Relaxed structures: amorphous Al74Sc19Zr7 oxynitride with 38% N

A learned potential made each cell by melting and quenching, and DFT then relaxed it at 0 K.

A cell of the glass, with its volume free (Al33N22O36Sc9Zr3), relaxed in r2SCAN+rVV10:
103
Lattice="10.6693 0 0 0 10.6693 0 0 0 10.6693" pbc="T T T"
Al 6.877 5.584 0.037
O 3.913 3.26 0.134
O 8.253 8.734 0.092
N 6.723 3.801 0.373
O 9.589 4.829 0.381
Sc 10.191 1.057 0.921
N 1.519 1.719 0.868
Al 0.491 5.539 0.999
O 4.253 0.096 1.099
O 3.228 7.115 1.116
N 0.27 7.301 1.077
Al 2.56 0.071 1.177
Al 1.783 8.25 1.305
Sc 6.388 8.408 1.324
Al 5.802 0.715 1.396
O 6.956 6.503 1.518
Al 9.522 8.372 1.477
O 8.763 2.428 1.658
O 10.285 9.997 1.749
Sc 4.619 3.46 2.025
Al 9.266 4.167 1.999
O 6.998 10.208 2.073
Al 1.444 2.83 2.408
N 0.383 4.389 2.518
N 2.066 9.562 2.629
N 5.822 1.959 2.707
Al 3.844 6.713 2.745
Al 7.418 2.705 2.94
O 5.085 8.07 2.89
N 4.893 5.243 3.079
N 8.714 8.219 3.137
Al 6.661 5.783 3.172
N 3.024 3.07 3.261
N 7.982 4.438 3.3
Al 0.436 10.316 3.399
O 0.958 1.424 3.533
Al 8.003 9.85 3.537
O 2.321 6.439 3.6
O 9.441 0.169 3.993
Al 0.857 5.471 4.019
Al 2.854 9.486 4.291
Al 2.556 1.717 4.372
O 3.672 0.373 4.567
O 7.718 2.102 4.575
Al 5.715 8.36 4.558
Sc 5.617 1.171 4.711
Sc 3.73 4.487 4.701
Al 8.691 7.324 4.734
N 6.842 6.833 4.775
N 6.747 9.86 4.941
N 9.85 5.788 4.986
Al 8.633 4.315 5.097
O 1.151 9.761 5.089
Al 9.206 1.435 5.185
O 3.979 8.411 5.189
O 1.731 4.652 5.339
O 4.959 3.04 5.406
O 9.777 3.018 5.843
O 2.104 2.044 6.018
O 4.475 5.744 6.216
O 7.21 4.483 6.335
Al 6.215 6.024 6.293
O 1.297 7.341 6.389
Al 0.382 8.916 6.471
O 9.045 0.428 6.629
Al 10.429 6.446 6.611
N 9.359 8.023 6.581
Al 7.359 10.416 6.632
Sc 3.28 7.233 6.703
Al 6.093 3.074 6.754
N 6.313 1.244 6.859
Zr 1.001 3.58 6.876
Sc 2.189 0.687 7.462
O 6.245 7.279 7.567
O 1.16 9.624 7.902
O 2.432 4.28 8.146
N 10.606 5.389 8.107
N 4.02 9.661 8.105
Sc 9.516 1.64 8.221
N 0.809 2.046 8.331
Sc 8.156 7.822 8.339
O 5.435 3.129 8.37
N 7.084 9.651 8.35
Al 5.504 8.644 8.486
Zr 5.281 0.861 8.613
O 3.345 1.483 8.845
Al 1.641 5.678 8.918
N 2.788 7.14 8.878
O 8.588 3.261 9.002
Al 2.476 8.982 8.982
Al 9.256 4.864 9.279
O 7.971 6.083 9.377
Zr 2.163 2.821 9.829
Al 5.272 3.853 9.909
N 9.101 0.858 9.986
O 5.171 5.614 10.01
Al 7.781 10.306 9.982
Al 4.046 6.921 10.232
O 5.358 8.165 10.21
N 6.49 0.978 10.35
Al 7.782 2.403 10.455
O 1.576 4.838 10.486
O 2.084 9.466 10.629

A cell of the glass, with its volume free (Al34N22O36Sc8Zr3), relaxed in r2SCAN+rVV10:
103
Lattice="10.48 0 0 0 10.48 0 0 0 10.48" pbc="T T T"
Al 9.228 3.642 0
N 6.643 0.877 0.208
Al 7.665 8.208 0.343
Sc 2.497 0.159 0.44
O 3.582 7.736 0.547
O 9.071 9.429 0.488
N 7.661 3.959 0.896
O 2.853 4.215 0.869
Al 1.761 7.546 0.933
O 10.42 3.905 1.229
N 8.518 6.783 1.323
O 1.343 9.228 1.355
N 5.582 5.66 1.495
Al 5.055 7.414 1.553
Al 5.948 10.353 1.615
Al 10.273 10.13 1.694
O 1.218 1.142 1.809
N 9.081 1.177 1.807
Al 1.401 4.704 1.82
O 6.457 8.643 1.755
Al 4.363 4.24 1.914
O 4.17 10.373 1.948
Sc 7.301 2.31 1.968
Al 7.401 5.416 2.026
N 1.561 6.418 2.313
Al 10.234 2.559 2.553
O 5.405 2.963 2.824
O 6.541 0.712 3.135
O 4.193 7.728 3.083
O 1.163 3.552 3.22
Zr 8.723 7.602 3.29
O 9.692 9.404 3.262
Al 3.851 9.394 3.427
Al 1.65 1.017 3.486
O 8.672 2.984 3.559
N 3.696 4.782 3.592
Al 2.901 6.471 3.559
N 7.57 5.657 3.926
Sc 8.737 0.693 3.958
Al 5.037 1.547 3.961
O 3.118 1.831 4.099
O 0.114 1.394 4.165
O 2.236 9.958 4.158
Al 2.53 3.596 4.26
O 7.28 8.457 4.515
Sc 5.627 4.596 4.573
O 10.013 7.115 4.715
Al 8.555 4.219 4.81
N 4.795 10.249 4.819
N 2.523 7.25 5.121
Zr 0.992 8.426 5.459
Al 6.496 9.773 5.526
Al 3.206 0.199 5.602
O 5.035 2.58 5.592
Al 6.786 7.057 5.589
N 7.636 0.811 5.888
O 7.209 3.707 5.895
N 5.234 6.055 5.872
O 2.211 3.576 5.96
N 9.778 4.542 6.172
Al 9.826 6.338 6.299
Sc 3.987 7.754 6.367
O 10.213 9.798 6.564
Al 6.573 2.184 6.709
Al 3.631 2.837 6.745
O 8.112 6.651 6.742
O 2.65 9.373 6.709
N 6.185 8.548 6.913
O 2.942 1.26 6.985
Al 0.712 3.703 7.024
Al 9.171 0.669 7.052
N 0.536 7.309 7.255
O 10.474 2.022 7.389
Al 4.78 5.528 7.631
Sc 8.015 4.593 7.667
O 5.502 1.233 7.914
O 4.163 3.89 8.005
N 3.544 6.835 8.232
Al 7.036 7.347 8.24
Al 2.609 10.411 8.156
N 6.394 5.659 8.444
O 7.122 2.958 8.455
Al 1.641 6.292 8.472
Sc 6.406 9.97 8.526
N 1.519 4.403 8.556
Zr 10.187 8.866 8.576
N 8.484 10.368 8.586
Al 0.652 1.656 9.039
O 8.565 7.557 9.24
N 1.087 10.321 9.179
O 9.189 4.956 9.33
O 3.831 9.825 9.276
Al 4.274 8.071 9.437
Al 5.9 2.062 9.455
Al 2.919 3.647 9.586
O 2.343 1.95 9.665
N 6.127 8.226 9.709
O 9.631 2.048 9.881
N 0.764 7.152 9.927
Sc 6.172 4.731 10.188
Al 9.593 6.435 10.239
O 4.854 3.199 10.341
Al 8.54 0.629 10.354

A cell of the glass, with its volume free (Al33N22O36Sc9Zr3), relaxed in r2SCAN+rVV10:
103
Lattice="10.5569 0 0 0 10.5569 0 0 0 10.5569" pbc="T T T"
N 3.266 7.545 0.144
Al 7.293 8.285 0.066
N 3.502 4.228 0.24
Al 5.241 3.738 0.33
Al 9.515 3.59 0.438
O 0.725 3.255 0.468
Al 7.844 5.913 0.599
O 6.528 4.785 0.933
Al 3.272 5.881 0.967
O 9.337 5.179 1.234
Al 0.264 6.181 1.208
O 8.611 2.45 1.356
Al 1.08 9.212 1.386
N 2.701 1.575 1.481
Zr 4.703 0.828 1.572
Al 2.317 3.479 1.649
N 7.049 7.271 1.565
N 10.308 7.946 1.635
O 0.399 0.272 1.84
Sc 8.895 0.528 1.85
O 5.298 2.716 1.767
N 1.704 5.404 1.89
Al 3.72 8.117 1.946
O 6.83 0.803 2.437
N 5.023 9.345 2.367
N 4.148 6.335 2.54
Sc 7.087 2.91 2.654
Al 5.982 6.02 2.667
Al 6.623 8.533 2.801
N 2.281 9.13 2.784
Al 2.056 0.604 2.937
O 8.159 9.337 3.194
Al 9.585 8.248 3.401
O 2.694 3.701 3.503
Al 2.676 5.557 3.451
O 6.703 4.664 3.571
O 9.152 1.074 3.75
O 3.796 0.838 3.791
O 6.177 7.323 4.025
Al 4.458 9.792 4.12
Al 7.404 0.47 4.167
O 8.946 6.832 4.238
O 1.181 1.404 4.276
Al 1.816 8.338 4.478
Al 1.448 3.118 4.661
N 6.788 2.194 4.814
O 2.095 6.573 4.8
N 0.053 8.918 4.948
O 5.985 10.06 4.949
N 0.197 4.343 4.984
Al 7.38 6.99 5.191
O 3.377 8.904 5.198
Sc 4.568 2.205 5.301
Al 6.701 4.01 5.319
Al 9.453 5.492 5.342
Zr 10.261 0.475 5.423
O 4.951 4.172 5.596
O 8.217 0.053 5.754
O 7.719 5.368 5.835
O 2.405 3.105 6.175
Sc 1.289 5.284 6.438
Al 7.683 1.723 6.52
N 7.66 8.106 6.588
Al 9.556 8.161 6.597
Al 6.732 9.737 6.632
Al 3.901 8.22 6.719
O 9.479 1.982 6.755
O 4.841 6.73 6.796
N 10.118 6.401 6.912
O 1.42 0.438 6.97
O 7.093 3.292 7.096
N 4.411 1.573 7.221
Al 2.604 1.735 7.331
Sc 4.513 4.894 7.357
O 5.186 9.173 7.463
N 7.154 0.552 7.985
O 0.421 4.119 8.034
N 2.568 8.393 7.971
N 9.925 9.333 8.028
Sc 6.486 7.196 8.086
O 2.722 5.517 8.182
Al 1.233 9.679 8.166
Al 9.831 2.792 8.267
Al 5.538 1.266 8.643
O 6.023 5.272 8.627
Al 9.803 5.597 8.608
Al 7.091 3.884 8.717
Al 8.733 0.085 8.856
O 2.124 2.133 8.979
Al 2.252 7.027 9.174
N 8.817 4.056 9.294
O 9.838 1.406 9.411
Sc 1.913 4.048 9.434
Sc 4.145 9.111 9.423
O 5.967 2.783 9.567
N 8.305 6.959 9.628
O 5.886 8.281 9.678
N 0.576 6.38 9.807
Zr 10.02 8.215 9.89
O 4.792 0.379 10.095
N 1.202 9.652 10.1
Sc 1.201 1.178 10.549
O 8.392 9.733 10.48

A cell of the glass, with its volume free (Al32N22O35Sc8Zr4), relaxed in r2SCAN+rVV10:
101
Lattice="10.3911 0 0 0 10.3911 0 0 0 10.3911" pbc="T T T"
N 8.808 4.433 0.049
Sc 0.068 0.938 0.105
O 7.394 6.79 0.063
O 9.804 7.248 0.106
O 5.055 7.868 0.176
Al 3.316 7.353 0.28
O 6.647 9.946 0.428
Al 7.725 0.993 0.574
Al 5.746 6.069 0.627
Al 3.003 1.471 0.696
N 1.217 5.135 0.846
N 3.91 3.056 0.897
Al 5.047 9.459 0.942
O 3.96 5.91 1.021
Al 10.206 3.971 1.23
O 9.054 10.262 1.183
N 1.986 8.149 1.348
O 0.034 2.254 1.792
Zr 5.816 3.228 1.913
O 2.076 0.61 1.984
O 7.644 2.15 1.957
Sc 2.911 4.577 2.008
Zr 8.363 6.195 1.965
Al 0.995 6.687 2.044
N 6.487 5.209 2.157
Al 2.585 9.379 2.625
O 4.396 9.395 2.552
N 7.151 7.891 2.666
N 9.88 7.456 2.832
Zr 8.685 9.135 2.817
N 9.604 4.538 2.95
Al 1.088 1.52 3.246
O 4.993 1.799 3.336
Al 8.68 2.95 3.279
O 1.912 3.232 3.419
O 4.443 4.21 3.463
N 1.782 6.009 3.591
Al 5.8 5.395 3.876
Sc 5.738 8.606 3.853
O 0.344 10.239 3.88
O 4.749 6.853 4.041
Al 0.767 4.543 4.05
Al 3.572 2.684 4.169
N 7.592 0.226 4.253
Al 6.431 1.63 4.346
N 7.161 3.29 4.27
O 2.465 8.643 4.313
O 2.619 1.155 4.448
O 9.934 2.098 4.513
Al 3.072 6.902 4.548
Sc 0.334 7.687 4.757
Al 9.344 0.278 4.87
O 8.967 8.766 5.149
O 6.953 5.79 5.245
O 3.675 3.413 5.848
O 9.665 6.316 5.796
Sc 2.142 10.25 5.792
Al 7.453 4.103 5.871
O 0.946 4.219 5.893
O 6.052 8.751 5.898
O 5.857 1.384 6.034
Sc 7.938 7.281 6.225
Al 10.223 2.343 6.347
N 2.774 6.508 6.291
Sc 7.216 10.296 6.486
O 9.409 0.591 6.639
Al 2.647 4.728 6.614
O 0.8 8.703 6.636
Al 5.028 2.739 6.844
O 1.392 1.657 6.91
Al 9.993 5.015 6.902
N 8.938 3.51 6.979
N 6.252 3.993 7.234
Al 4.955 8.772 7.331
N 3.238 9.408 7.445
Al 2.238 7.779 7.467
Al 9.997 9.545 7.696
O 8.357 8.829 7.833
O 7.951 6.002 8.001
O 5.701 7.32 8.029
Al 6.145 5.595 8.127
Al 2.373 2.432 8.215
O 5.966 10.013 8.22
N 4.235 2.144 8.35
N 2.645 4.269 8.441
O 0.083 5.605 8.459
Zr 7.722 3.377 9.033
Al 2.467 10.266 9.04
N 2.197 7.19 9.223
N 0.648 9.66 9.198
Al 5.205 0.9 9.254
Al 1.575 5.426 9.413
Sc 6.99 8.437 9.401
Al 4.238 3.703 9.516
Al 8.994 6.035 9.493
O 8.773 1.602 9.58
N 1.819 1.589 9.688
N 5.773 4.733 9.71
O 6.376 1.993 10.109
Al 0.864 8.166 10.182
N 3.922 0.033 10.288

A cell of the glass, with its volume free (Al34N22O36Sc8Zr3), relaxed in r2SCAN+rVV10:
103
Lattice="10.5083 0 0 0 10.5083 0 0 0 10.5083" pbc="T T T"
Al 0.06 1.978 0.074
O 3.512 3.528 0.241
Al 7.037 4.215 0.335
N 1.718 0.971 0.427
Al 7.555 1.128 0.366
O 2.712 5.938 0.391
Al 3.275 7.695 0.664
N 0.715 3.511 0.836
N 3.986 9.489 0.761
N 9.373 0.923 0.948
N 8.46 5.103 1.145
Al 2.479 2.486 1.248
O 9.593 8.567 1.172
Al 0.293 7.276 1.299
O 1.735 8.297 1.333
Al 3.944 4.993 1.372
N 6.864 8.272 1.524
Al 2.286 10.057 1.476
N 5.721 4.57 1.642
N 6.365 0.754 1.724
Al 5.486 9.679 1.798
O 4.399 6.934 1.897
Al 9.945 4.334 2.007
Zr 6.601 6.337 2.452
N 0.14 5.98 2.586
Al 8.474 8.641 2.553
Sc 10.213 0.969 2.849
N 3.514 2.286 2.811
Sc 5.578 2.698 2.77
O 2.946 4.881 2.912
Al 7.41 0.886 3.195
O 7.796 2.626 3.153
N 1.525 10.389 3.21
O 10.355 3.064 3.303
Al 1.668 5.915 3.541
Al 4.137 7.718 3.505
O 4.806 9.41 3.518
O 8.132 7.202 3.619
N 8.701 10.197 3.564
O 10.244 8.126 4.08
O 5.509 6.871 4.224
N 2.473 7.443 4.195
Sc 2.778 1.137 4.312
Al 3.488 3.871 4.308
Al 9.69 6.371 4.277
Al 1.269 8.897 4.326
O 6.332 1.196 4.538
O 5.255 3.681 4.578
Al 0.455 3.492 4.894
O 8.617 4.997 4.984
O 0.726 5.292 4.983
O 2.121 2.908 5.076
Sc 7.956 3.045 5.117
Al 5.449 10.309 5.054
Sc 8.648 8.972 5.294
O 3.452 5.155 5.647
N 3.936 0.367 5.929
Al 2.732 6.717 5.927
Al 5.742 7.572 5.864
N 6.625 9.161 5.909
N 9.901 2.592 6.128
N 1.3 9.274 6.157
O 9.402 7.238 6.335
O 4.019 7.957 6.393
Sc 5.202 4.482 6.583
Al 3.033 9.465 6.661
O 7.23 3.772 6.904
N 6.438 6.33 6.928
Zr 8.31 5.555 6.986
O 9.217 9.896 7.03
Al 9.401 1.193 7.294
O 7.625 1.282 7.449
O 1.758 6.852 7.428
Al 4.091 1.204 7.635
Zr 0.225 8.336 7.576
N 4.955 2.791 7.826
Sc 0.542 3.362 7.842
Sc 7.044 9.906 7.834
Al 6.725 2.606 8.249
O 2.56 2.088 8.334
O 2.936 10.105 8.351
O 5.299 0.089 8.54
O 9.565 4.821 8.465
N 4.368 5.326 8.5
Al 2.847 6.243 8.738
Al 5.814 6.388 8.655
N 10.467 1.641 8.755
O 1.914 4.599 8.815
Al 3.646 3.6 8.917
Al 1.61 0.633 9.067
O 5.912 8.15 9.201
O 8.639 7.513 9.269
O 0.428 9.543 9.27
O 3.351 7.802 9.4
Al 4.328 9.332 9.409
O 7.082 5.5 9.518
Al 8.964 5.831 9.923
O 7.896 9.991 9.868
N 7.233 2.644 9.978
Al 7.362 8.279 10.246
O 0.212 6.319 10.311
Al 1.31 4.936 10.443
Al 9.644 9.875 10.444

A cell of the glass, with its volume free (Al33N22O36Sc9Zr3), relaxed in r2SCAN+rVV10:
103
Lattice="10.6089 0 0 0 10.6089 0 0 0 10.6089" pbc="T T T"
O 2.096 8.36 0.009
O 6.416 0.365 0.247
O 5.159 4.528 0.21
N 0.019 5.847 0.166
Sc 8.547 6.641 0.45
O 1.589 0.708 0.513
Al 3.244 1.308 0.776
O 10.115 8.384 0.772
O 2.849 5.314 1.032
N 9.105 0.589 1.245
O 7.208 3.052 1.198
O 4.532 8.024 1.219
Sc 0.237 1.851 1.337
O 6.985 7.554 1.369
Al 7.358 1.212 1.476
Al 1.133 5.277 1.509
Al 3.009 8.81 1.509
Al 4.205 4.33 1.719
O 3.617 10.503 2.025
N 3.69 2.544 2.284
N 0.653 3.673 2.39
Al 7.072 4.42 2.464
N 8.461 5.632 2.498
Al 5.393 7.177 2.523
Al 0.038 8.085 2.496
N 5.439 5.277 2.762
N 1.774 8.614 2.816
Al 9.591 0.015 3.011
N 0.482 6.336 3.027
Al 7.973 7.389 3.007
N 6.491 0.735 3.065
Al 4.66 1.014 3.063
N 0.622 0.827 3.261
Al 9.993 4.849 3.29
N 9.099 8.844 3.296
Al 2.227 3.282 3.4
O 4.03 7.535 3.782
N 6.524 8.035 3.837
O 2.849 4.888 3.875
Zr 2.164 10.313 3.915
O 6.859 3.535 3.997
Al 7.332 9.737 4.026
Zr 2.193 6.774 4.169
N 8.778 0.867 4.441
Al 7.233 1.86 4.4
Al 5.402 4.58 4.54
N 4.027 0.53 4.715
O 9.667 3.955 4.777
Sc 10.551 1.959 5.024
O 2.01 2.446 4.99
Al 5.288 7.63 5.065
O 5.303 5.989 5.629
O 1.825 9.126 5.553
O 6.794 10.032 5.682
Al 3.571 2.005 5.797
N 4.606 3.515 5.835
O 6.964 1.853 6.136
Al 5.129 10.491 6.131
N 2.243 6.651 6.313
Al 9.028 4.025 6.417
Sc 8.43 0.427 6.529
O 0.107 0.47 6.491
N 4.711 8.654 6.457
Al 2.968 8.337 6.703
Sc 3.777 5.137 6.802
O 9.453 2.421 6.939
O 7.362 4.336 6.895
O 9.027 9.107 6.955
Al 5.904 2.842 7.098
N 4.592 1.28 7.256
O 10.243 4.932 7.338
Zr 0.434 9.263 7.253
Al 1.042 6.025 7.585
O 7.209 7.2 7.622
Al 5.799 8.322 7.873
O 1.977 1.988 8.058
Al 6.876 5.525 8.08
O 2.379 9.164 8.109
Al 8.724 7.943 8.2
O 5.164 5.119 8.272
Sc 10.547 1.473 8.379
N 10.529 7.352 8.402
O 6.236 9.862 8.539
N 2.33 5.074 8.6
Al 3.563 1.358 8.69
O 8.544 0.688 8.932
O 6.391 2.536 8.936
Al 6.801 0.785 9.179
Al 2.011 3.384 9.227
N 0.221 10.141 9.178
O 5.095 7.58 9.309
Sc 9.879 4.658 9.352
N 7.836 5.134 9.677
Al 1.976 9.944 9.741
Sc 3.986 5.878 9.844
O 8.205 8.548 9.813
O 3.631 0.087 9.93
O 0.325 2.988 9.864
O 3.374 2.586 10.054
Al 6.63 3.786 10.224
Al 0.543 7.524 10.172
Al 9.328 10.005 10.324
Sc 6.024 8.863 10.601
